Relaxed crystal structures

RbLiS (Pnma), relaxed in r2SCAN:
{"group": "Pnma", "cell": {"a": 7.712, "b": 4.256, "c": 9.753}, "sites": [["S", "4c", 0.1982, 0.25, 0.066], ["Li", "4c", 0.3952, 0.25, 0.4897], ["Rb", "4c", 0.4969, 0.25, 0.8134]]}

MgS2 (Pnma), relaxed in r2SCAN:
{"group": "Pnma", "cell": {"a": 12.436, "b": 3.86, "c": 4.979}, "sites": [["Mg", "4c", 0.1293, 0.25, 0.8459], ["S", "4c", 0.8246, 0.25, 0.4774], ["S", "4c", 0.9209, 0.25, 0.8217]]}

MgS2 (Pnma), relaxed in r2SCAN:
{"group": "Pnma", "cell": {"a": 9.81, "b": 3.934, "c": 6.164}, "sites": [["Mg", "4c", 0.1255, 0.25, 0.1903], ["S", "4c", 0.2157, 0.25, 0.5772], ["S", "4c", 0.0465, 0.25, 0.7834]]}

Li2Te (Pnma), relaxed in r2SCAN:
{"group": "Pnma", "cell": {"a": 7.206, "b": 4.343, "c": 8.253}, "sites": [["Te", "4c", 0.2464, 0.25, 0.1135], ["Li", "4c", 0.362, 0.25, 0.4316], ["Li", "4c", 0.4747, 0.25, 0.8337]]}
